Relaxed surfaces of RbTeAg (P-1)

Miller indices refer to the conventional cell with roughly a = 9.3 Å, b = 9.4 Å, c = 9.3 Å, alpha = 110.5°, beta = 109.6°, gamma = 109.0°. A slab's termination, or an adsorbate's site, needn't be the most stable one. Unless it was free, the lattice is the bulk crystal's, which may come from another functional.

A (010) slab (12 Ag, 12 Rb and 12 Te atoms), relaxed in r2SCAN+rVV10:
36
Lattice="9.3211 0 0 -3.1189 8.8479 0 0 0 29.5239" pbc="T T F"
Te 8.052 1.63 7.999
Rb 1.067 4.377 8.521
Te -1.493 6.938 8.535
Rb 4.72 0.109 8.667
Ag 5.177 7.897 9.292
Ag 1.159 0.811 9.408
Rb 5.748 4.214 9.575
Ag 7.996 1.689 10.651
Te 3.241 6.607 10.772
Te 2.867 2.281 10.976
Ag -1.76 7.279 11.153
Ag 4.954 8.094 12.307
Ag 0.941 1.034 12.507
Rb 0.571 4.763 12.522
Rb 1.408 8.811 13.214
Te 7.65 2.032 13.256
Rb 4.695 4.467 13.443
Te -2.035 7.22 13.817
Te 2.093 5.861 15.707
Rb 4.683 8.614 16.081
Te 4.847 2.201 16.268
Rb -1.351 4.27 16.31
Ag 2.235 3.199 17.017
Rb -0.514 8.318 17.002
Ag 4.424 4.987 17.216
Ag 1.818 5.802 18.371
Te 0.309 1.952 18.548
Te 6.138 6.474 18.751
Ag 4.501 2.544 18.873
Rb 6.749 0.019 19.949
Ag 2.017 3.422 20.116
Ag 4.202 5.184 20.232
Rb 7.777 4.124 20.857
Te 1.55 6.143 20.989
Rb -1.01 8.704 21.003
Te 4.445 2.603 21.525

A (10-1) slab (12 Ag, 12 Rb and 12 Te atoms), relaxed in r2SCAN+rVV10:
36
Lattice="9.3048 0 0 3.1626 8.8896 0 0 0 30.9264" pbc="T T F"
Rb 7.872 0.713 7.804
Te 2.214 0.656 8.951
Rb 7.034 6.342 9.456
Te 10.52 6.583 9.919
Ag 3.608 7.783 9.928
Rb 3.547 3.732 10.378
Te 7.119 2.761 10.566
Ag 9.678 1.832 10.757
Ag 7.161 0.134 11.397
Ag 5.389 8.864 11.869
Ag 2.728 7.051 12.505
Te 5.303 6.193 12.631
Rb 8.893 5.093 12.885
Te 2.082 2.362 13.388
Ag 9.154 0.901 13.475
Rb 5.75 2.741 13.991
Te 10.262 8.291 14.311
Rb 6.567 8.193 15.314
Rb 2.94 5.281 15.613
Te 8.549 5.184 16.616
Rb 9.899 1.843 16.935
Te 4.262 2.222 17.538
Ag 6.495 3.684 17.451
Rb 9.919 8.382 18.041
Te 4.203 7.282 18.295
Ag 6.779 6.423 18.421
Ag 4.118 4.61 19.057
Ag 8.488 4.45 19.53
Ag 5.971 2.753 20.169
Te 8.53 1.824 20.361
Rb 2.797 0.852 20.548
Ag 5.899 5.691 20.998
Te 8.292 6.892 21.007
Rb 11.777 7.132 21.47
Te 4.131 3.929 21.975
Rb 7.777 3.872 23.122

A (01-1) slab (12 Ag, 12 Rb and 12 Te atoms), relaxed in r2SCAN+rVV10:
36
Lattice="9.3211 0 0 -3.1761 8.746 0 0 0 30.596" pbc="T T F"
Rb -0.573 3.338 7.956
Te -2.017 6.744 8.675
Rb 4.707 4.216 9.044
Te 6.424 1.17 9.482
Ag 1.422 0.437 9.794
Ag 4.995 7.887 9.976
Rb 1.329 6.905 10.292
Te 1.676 2.962 10.655
Ag 8.358 1.931 11.284
Ag -2.241 6.77 11.543
Te 4.389 5.803 12.178
Rb 4.802 1.99 12.647
Ag 1.261 0.911 12.705
Ag 4.883 8.279 12.944
Te -0.314 7.565 13.355
Rb 1.544 4.391 14.091
Te 8.252 1.861 14.235
Rb 6.649 5.196 14.934
Rb 2.522 8.014 15.662
Te 4.096 2.602 16.361
Rb 1.482 0.072 16.505
Te 0.164 5.644 17.241
Ag 4.288 4.931 17.652
Rb 7.545 2.474 17.949
Ag 1.765 3.552 17.891
Te 4.782 7.407 18.418
Ag 2.091 6.439 19.053
Ag 3.989 2.533 19.312
Te 1.351 1.502 19.941
Rb -1.479 6.305 20.304
Ag 4.176 5.322 20.62
Ag 1.604 4.027 20.802
Te 5.923 3.294 21.114
Rb 7.64 0.248 21.552
Te 1.867 6.466 21.921
Rb 3.599 1.126 22.64

A (100) slab (12 Ag, 12 Rb and 12 Te atoms), relaxed in r2SCAN+rVV10:
36
Lattice="9.3815 0 0 -3.3463 8.8221 0 0 0 29.6811" pbc="T T F"
Te 8.14 1.557 7.929
Rb 1.251 4.122 8.22
Rb 1.687 8.651 8.638
Ag 5.466 8 9.089
Te -1.401 6.46 9.156
Rb 5.879 3.645 9.872
Ag 1.952 0.026 10.322
Ag -0.32 1.898 10.464
Te 3.552 6.348 10.641
Te 2.529 2.434 11.254
Ag 6.315 6.839 11.535
Ag 4.09 8.722 11.726
Rb 0.331 5.208 12.288
Ag 0.663 0.823 12.884
Te 7.532 2.289 12.957
Rb 4.309 0.215 13.556
Rb 4.514 4.545 13.801
Te -2.219 7.221 14.096
Te 1.809 6.05 15.585
Rb 4.458 8.726 15.88
Rb -1.373 4.234 16.125
Te 4.786 2.161 16.724
Ag 2.273 3.626 16.797
Rb -0.741 8.064 17.393
Ag 4.882 4.549 17.955
Ag 2.656 6.432 18.146
Te 0.407 2.016 18.427
Te 5.419 6.924 19.04
Ag 3.257 2.552 19.217
Ag 0.984 4.423 19.359
Rb 6.439 0.804 19.809
Te 0.991 6.811 20.525
Ag 3.506 5.271 20.592
Rb 7.285 4.62 21.043
Rb 1.685 0.327 21.461
Te 4.178 2.892 21.752

A (001) slab (12 Ag, 12 Rb and 12 Te atoms), relaxed in r2SCAN+rVV10:
36
Lattice="9.3211 0 0 3.0261 8.937 0 0 0 29.3318" pbc="T T F"
Te 1.836 0.866 8.002
Rb 6.593 6.163 8.049
Rb 1.627 4.525 8.467
Te 9.553 7.803 8.844
Ag 8.487 0.784 9.043
Ag 4.314 7.886 9.786
Rb 4.88 1.817 9.899
Te 8.238 3.387 10.611
Ag 1.307 1.664 10.739
Te 4.141 5.503 11.013
Ag 11.085 7.28 11.013
Ag 8.103 1.102 12.006
Rb 7.555 6.853 12.038
Ag 3.946 8.008 12.667
Te 2.856 0.992 12.901
Rb 10.805 4.411 13.329
Rb 5.698 3.295 13.612
Te 10.626 8.102 13.779
Te 7.924 5.403 15.553
Rb 0.504 1.274 15.719
Rb 4.718 0.158 16.003
Te 3.347 3.577 16.43
Ag 5.283 5.498 16.665
Ag 7.42 3.467 17.326
Rb 10.995 6.653 17.294
Ag 7.464 6.226 18.318
Te 5.087 8.003 18.319
Ag 4.896 2.904 18.593
Te 7.286 1.182 18.721
Rb 1.322 2.752 19.433
Ag 4.915 5.62 19.545
Ag 7.037 3.785 20.289
Te 8.996 5.703 20.488
Rb 4.575 0.043 20.864
Te 4.366 3.703 21.33
Rb 2.635 7.342 21.283
